Relaxed surfaces of ThCu4Au (F-43m)

Miller indices refer to the conventional cell with roughly a = 7.3 Å. A slab's termination, or an adsorbate's site, needn't be the most stable one. Unless it was free, the lattice is the bulk crystal's, which may come from another functional.

A (110) slab with Au3Th beyond the crystal's formula (Au7Cu16Th5), relaxed in r2SCAN:
28
Lattice="5.0983 0 0 0 7.21 0 0 0 25.8165" pbc="T T F"
Au 1.33 4.422 7.619
Cu 3.861 4.379 7.81
Th 0.036 7.155 7.805
Au 2.601 1.719 8.028
Cu 5.082 2.614 8.978
Cu 2.615 6.37 9.045
Cu 1.263 0.884 10.345
Th 2.509 3.65 10.34
Cu 3.824 0.906 10.374
Au 5.044 5.514 10.427
Cu 5.068 2.79 11.621
Cu 2.514 6.372 11.614
Th 5.073 0.067 12.908
Au 2.522 1.869 12.908
Cu 1.237 4.527 12.908
Cu 3.793 4.523 12.908
Cu 5.068 2.79 14.196
Cu 2.514 6.372 14.203
Cu 3.824 0.906 15.443
Au 5.044 5.514 15.39
Cu 1.263 0.884 15.472
Th 2.509 3.65 15.477
Cu 5.082 2.614 16.839
Cu 2.615 6.37 16.772
Au 2.601 1.719 17.788
Cu 3.861 4.379 18.007
Th 0.036 7.155 18.011
Au 1.33 4.422 18.197

A (110) slab with Au4Cu2Th2 beyond the crystal's formula (Au12Cu34Th10), relaxed in r2SCAN:
56
Lattice="7.21 0 0 0 10.1965 0 0 0 25.8165" pbc="T T F"
Au 4.422 1.329 7.639
Th 7.158 0.015 7.82
Th 7.17 5.154 7.811
Cu 4.388 8.881 7.849
Cu 4.424 3.918 7.866
Cu 4.418 6.416 7.887
Au 1.723 2.608 8.04
Au 1.799 7.669 8.049
Cu 6.374 2.612 9.031
Cu 2.623 5.12 8.963
Cu 6.346 7.682 9.021
Cu 2.615 10.186 8.963
Cu 0.886 1.279 10.343
Th 3.643 2.545 10.34
Cu 0.893 3.849 10.362
Au 5.492 5.096 10.378
Cu 0.879 6.379 10.352
Th 3.644 7.646 10.378
Cu 0.887 8.936 10.357
Au 5.515 10.182 10.43
Cu 2.777 0.009 11.621
Cu 6.365 2.547 11.605
Cu 2.771 5.092 11.631
Cu 6.37 7.642 11.617
Th 0.054 0.006 12.913
Cu 4.521 1.273 12.914
Au 1.866 2.549 12.908
Cu 4.521 3.826 12.902
Th 0.054 5.092 12.903
Cu 4.522 6.359 12.901
Au 1.837 7.647 12.908
Cu 4.522 8.936 12.915
Cu 2.771 0.006 14.186
Cu 6.365 2.551 14.211
Cu 2.777 5.09 14.195
Cu 6.37 7.653 14.2
Au 5.492 0.003 15.439
Au 5.515 5.113 15.386
Th 3.644 7.649 15.438
Cu 0.893 1.249 15.455
Th 3.643 2.554 15.477
Cu 0.886 3.82 15.473
Cu 0.887 6.359 15.46
Cu 0.879 8.916 15.465
Cu 6.374 2.487 16.786
Cu 6.346 7.612 16.795
Cu 2.615 5.108 16.853
Cu 2.623 10.175 16.854
Au 1.723 2.49 17.777
Au 1.799 7.626 17.768
Cu 4.418 8.879 17.93
Cu 4.424 1.181 17.95
Th 7.158 5.083 17.996
Cu 4.388 6.414 17.967
Th 7.17 10.141 18.006
Au 4.422 3.769 18.177

A (110) slab with AuCu2Th beyond the crystal's formula (Au5Cu18Th5), relaxed in r2SCAN:
28
Lattice="5.0983 0 0 0 7.21 0 0 0 25.8165" pbc="T T F"
Th 0 7.174 7.824
Cu 1.288 4.418 7.899
Cu 3.81 4.418 7.899
Au 2.549 1.803 8.058
Cu 0 2.627 8.958
Cu 2.549 6.354 9.005
Cu 1.267 0.879 10.349
Cu 3.832 0.879 10.349
Th 2.549 3.639 10.377
Au 0 5.493 10.376
Cu 0 2.761 11.633
Cu 2.549 6.364 11.608
Th 0 0.04 12.908
Au 2.549 1.834 12.908
Cu 1.262 4.52 12.908
Cu 3.837 4.52 12.908
Cu 0 2.761 14.184
Cu 2.549 6.364 14.208
Th 2.549 3.639 15.439
Au 0 5.493 15.441
Cu 1.267 0.879 15.467
Cu 3.832 0.879 15.467
Cu 2.549 6.354 16.811
Cu 0 2.627 16.859
Au 2.549 1.803 17.758
Cu 1.288 4.418 17.918
Cu 3.81 4.418 17.918
Th 0 7.174 17.993

A (110) slab with Au9Cu2Th3 beyond the crystal's formula (Au16Cu30Th10), relaxed in r2SCAN:
56
Lattice="7.21 0 0 0 10.1965 0 0 0 25.8165" pbc="T T F"
Au 4.373 3.861 7.533
Au 4.399 1.229 7.565
Au 4.411 6.534 7.585
Th 7.149 0.016 7.795
Th 7.129 5.146 7.804
Cu 4.389 8.97 7.832
Au 1.652 2.578 8.004
Au 1.706 7.7 8.029
Cu 2.605 5.126 8.965
Cu 2.603 10.186 8.994
Cu 6.382 2.583 9.073
Cu 6.371 7.709 9.073
Th 3.656 2.547 10.29
Cu 0.902 1.279 10.356
Cu 0.914 3.841 10.363
Cu 0.898 6.378 10.358
Th 3.655 7.64 10.351
Cu 0.906 8.938 10.381
Au 5.515 10.186 10.429
Au 5.534 5.087 10.469
Cu 2.8 0.012 11.621
Cu 6.373 2.544 11.611
Cu 2.808 5.088 11.607
Cu 6.38 7.644 11.625
Th 0.081 0.01 12.903
Cu 4.526 1.284 12.902
Au 1.906 2.549 12.908
Cu 4.526 3.814 12.914
Th 0.081 5.089 12.914
Cu 4.528 6.365 12.914
Au 1.865 7.647 12.908
Cu 4.528 8.93 12.902
Cu 2.808 0.011 14.21
Cu 6.373 2.555 14.205
Cu 2.8 5.086 14.195
Cu 6.38 7.651 14.192
Au 5.534 0.012 15.347
Au 5.515 5.108 15.387
Cu 0.906 6.356 15.435
Cu 0.914 1.257 15.453
Th 3.656 2.551 15.526
Cu 0.902 3.819 15.46
Th 3.655 7.654 15.465
Cu 0.898 8.917 15.459
Cu 6.382 2.515 16.744
Cu 6.371 7.586 16.744
Cu 2.603 5.109 16.823
Cu 2.605 10.168 16.851
Au 1.652 2.52 17.812
Au 1.706 7.595 17.787
Th 7.149 5.082 18.022
Cu 4.389 6.325 17.985
Th 7.129 10.149 18.013
Au 4.411 8.761 18.231
Au 4.373 1.237 18.283
Au 4.399 3.87 18.252

A (110) slab with Cu6Th2 beyond the crystal's formula (Au8Cu38Th10), relaxed in r2SCAN:
56
Lattice="7.21 0 0 0 10.1965 0 0 0 25.8165" pbc="T T F"
Th 7.175 0.003 7.847
Th 7.175 5.096 7.847
Cu 4.42 1.301 7.921
Cu 4.42 3.797 7.921
Cu 4.408 6.379 7.916
Cu 4.408 8.916 7.916
Au 1.807 7.647 8.064
Cu 1.81 2.549 8.259
Cu 2.608 0.051 8.934
Cu 2.608 5.047 8.934
Cu 6.39 2.549 8.99
Cu 6.352 7.647 9.01
Cu 0.889 1.279 10.328
Cu 0.889 3.819 10.328
Au 5.492 0 10.383
Th 3.634 2.549 10.38
Au 5.492 5.098 10.383
Cu 0.883 6.362 10.352
Th 3.635 7.647 10.377
Cu 0.883 8.933 10.352
Cu 6.364 2.549 11.605
Cu 2.76 5.103 11.636
Cu 6.365 7.647 11.609
Cu 2.76 10.192 11.636
Th 0.038 0.005 12.908
Cu 4.52 1.262 12.908
Au 1.828 2.549 12.908
Cu 4.52 3.836 12.908
Th 0.038 5.094 12.908
Cu 4.521 6.361 12.908
Au 1.828 7.647 12.908
Cu 4.521 8.934 12.908
Cu 6.364 2.549 14.212
Cu 2.76 5.103 14.181
Cu 6.365 7.647 14.208
Cu 2.76 10.192 14.181
Au 5.492 0 15.433
Th 3.634 2.549 15.436
Au 5.492 5.098 15.433
Th 3.635 7.647 15.439
Cu 0.889 1.279 15.488
Cu 0.889 3.819 15.488
Cu 0.883 6.362 15.464
Cu 0.883 8.933 15.464
Cu 6.39 2.549 16.826
Cu 6.352 7.647 16.806
Cu 2.608 0.051 16.882
Cu 2.608 5.047 16.882
Cu 1.81 2.549 17.557
Au 1.807 7.647 17.753
Cu 4.42 1.301 17.896
Cu 4.42 3.797 17.896
Cu 4.408 6.379 17.901
Cu 4.408 8.916 17.901
Th 7.175 0.003 17.97
Th 7.175 5.096 17.97

A (110) slab with Au3Th beyond the crystal's formula (Au12Cu36Th10), relaxed in r2SCAN:
58
Lattice="7.21 0 0 0 10.1965 0 0 0 30.9148" pbc="T T F"
Au 1.547 7.647 8.298
Th 3.635 7.647 10.286
Th 3.575 2.549 10.383
Cu 0.791 6.32 10.377
Cu 0.791 8.975 10.377
Cu 0.827 1.281 10.467
Cu 0.827 3.818 10.467
Au 5.429 0.01 10.614
Au 5.429 5.088 10.614
Cu 6.234 2.549 11.534
Cu 2.758 5.113 11.563
Cu 6.298 7.647 11.59
Cu 2.758 10.182 11.563
Au 1.909 7.647 12.821
Cu 4.485 1.281 12.914
Au 1.898 2.549 12.934
Cu 4.485 3.817 12.914
Th 0.048 5.105 12.931
Cu 4.494 6.38 12.895
Cu 4.494 8.915 12.895
Th 0.048 10.19 12.931
Cu 2.763 0 14.161
Cu 6.36 2.549 14.19
Cu 2.763 5.099 14.161
Cu 6.364 7.647 14.192
Th 3.64 7.647 15.431
Au 5.43 0 15.457
Cu 0.917 1.29 15.462
Th 3.64 2.549 15.484
Cu 0.917 3.808 15.462
Au 5.43 5.098 15.457
Cu 0.917 6.388 15.453
Cu 0.917 8.907 15.453
Cu 6.364 2.549 16.723
Cu 6.36 7.647 16.725
Cu 2.763 0 16.754
Cu 2.763 5.098 16.754
Th 0.048 0.007 17.983
Cu 4.494 1.282 18.02
Cu 4.494 3.816 18.02
Th 0.048 5.091 17.983
Cu 4.485 6.379 18.001
Au 1.898 7.647 17.98
Cu 4.485 8.915 18.001
Au 1.909 2.549 18.094
Cu 6.298 2.549 19.325
Cu 2.758 0.015 19.352
Cu 2.758 5.084 19.352
Cu 6.234 7.647 19.381
Au 5.429 5.108 20.301
Au 5.429 10.187 20.301
Cu 0.827 6.379 20.448
Cu 0.827 8.916 20.448
Cu 0.791 1.222 20.537
Cu 0.791 3.876 20.537
Th 3.575 7.647 20.532
Th 3.635 2.549 20.629
Au 1.547 2.549 22.617

A (110) slab with Au6Cu2Th2 beyond the crystal's formula (Au9Cu14Th5), relaxed in r2SCAN:
28
Lattice="5.0983 0 0 0 7.21 0 0 0 25.8165" pbc="T T F"
Au 1.281 4.376 7.535
Au 3.817 4.376 7.535
Th 0 7.125 7.795
Au 2.549 1.641 8.001
Cu 0 2.598 8.988
Cu 2.549 6.385 9.097
Th 2.549 3.664 10.301
Cu 1.27 0.917 10.371
Cu 3.829 0.917 10.371
Au 0 5.535 10.469
Cu 0 2.819 11.609
Cu 2.549 6.383 11.623
Th 0 0.096 12.908
Au 2.549 1.904 12.908
Cu 1.28 4.532 12.908
Cu 3.818 4.532 12.908
Cu 0 2.819 14.208
Cu 2.549 6.383 14.193
Au 0 5.535 15.347
Cu 1.27 0.917 15.445
Cu 3.829 0.917 15.445
Th 2.549 3.664 15.515
Cu 2.549 6.385 16.72
Cu 0 2.598 16.829
Au 2.549 1.641 17.815
Th 0 7.125 18.022
Au 1.281 4.376 18.281
Au 3.817 4.376 18.281

A (110) slab with Cu8Th2 beyond the crystal's formula (Au3Cu20Th5), relaxed in r2SCAN:
28
Lattice="5.0983 0 0 0 7.21 0 0 0 25.8165" pbc="T T F"
Cu 1.294 4.404 7.934
Cu 3.804 4.404 7.934
Th 0 7.175 7.866
Cu 2.549 1.816 8.257
Cu 0 2.59 8.916
Cu 2.549 6.386 8.991
Cu 1.279 0.895 10.329
Cu 3.82 0.895 10.329
Th 2.549 3.632 10.38
Au 0 5.493 10.387
Cu 0 2.757 11.638
Cu 2.549 6.366 11.605
Th 0 0.039 12.908
Au 2.549 1.824 12.908
Cu 1.263 4.521 12.908
Cu 3.836 4.521 12.908
Cu 0 2.757 14.178
Cu 2.549 6.366 14.211
Th 2.549 3.632 15.437
Au 0 5.493 15.43
Cu 1.279 0.895 15.488
Cu 3.82 0.895 15.488
Cu 2.549 6.386 16.826
Cu 0 2.59 16.901
Cu 2.549 1.816 17.559
Cu 1.294 4.404 17.882
Cu 3.804 4.404 17.882
Th 0 7.175 17.95

A (110) slab with AuCu2Th beyond the crystal's formula (Au10Cu38Th10), relaxed in r2SCAN:
58
Lattice="7.21 0 0 0 10.1965 0 0 0 28.4001" pbc="T T F"
Cu 2.709 5.098 8.084
Th 3.607 2.526 9.073
Cu 0.787 3.831 9.07
Cu 0.787 6.366 9.07
Th 3.607 7.67 9.073
Cu 0.807 1.258 9.184
Au 5.331 5.098 9.243
Cu 0.807 8.939 9.184
Au 5.446 0 9.346
Cu 2.744 0 10.292
Cu 6.26 2.571 10.268
Cu 6.26 7.625 10.268
Cu 2.724 5.098 10.47
Cu 4.484 1.283 11.635
Au 1.884 2.564 11.647
Cu 4.502 3.813 11.647
Th 0.011 5.098 11.638
Cu 4.502 6.383 11.647
Au 1.884 7.633 11.647
Cu 4.484 8.914 11.635
Th 0.051 0 11.671
Cu 2.761 0 12.898
Cu 6.365 2.544 12.924
Cu 2.757 5.098 12.934
Cu 6.365 7.653 12.924
Au 5.449 0 14.2
Cu 0.915 1.291 14.2
Th 3.634 2.544 14.2
Cu 0.903 3.811 14.2
Au 5.44 5.098 14.2
Cu 0.903 6.386 14.2
Th 3.634 7.653 14.2
Cu 0.915 8.905 14.2
Cu 2.761 0 15.502
Cu 6.365 2.544 15.476
Cu 2.757 5.098 15.467
Cu 6.365 7.653 15.476
Th 0.051 0 16.729
Cu 4.484 1.283 16.765
Au 1.884 2.564 16.753
Cu 4.502 3.813 16.753
Th 0.011 5.098 16.763
Cu 4.502 6.383 16.753
Au 1.884 7.633 16.753
Cu 4.484 8.914 16.765
Cu 2.724 5.098 17.93
Cu 2.744 0 18.108
Cu 6.26 2.571 18.132
Cu 6.26 7.625 18.132
Au 5.446 0 19.054
Cu 0.807 1.258 19.217
Au 5.331 5.098 19.158
Cu 0.807 8.939 19.217
Th 3.607 2.526 19.327
Cu 0.787 3.831 19.33
Cu 0.787 6.366 19.33
Th 3.607 7.67 19.327
Cu 2.709 5.098 20.316
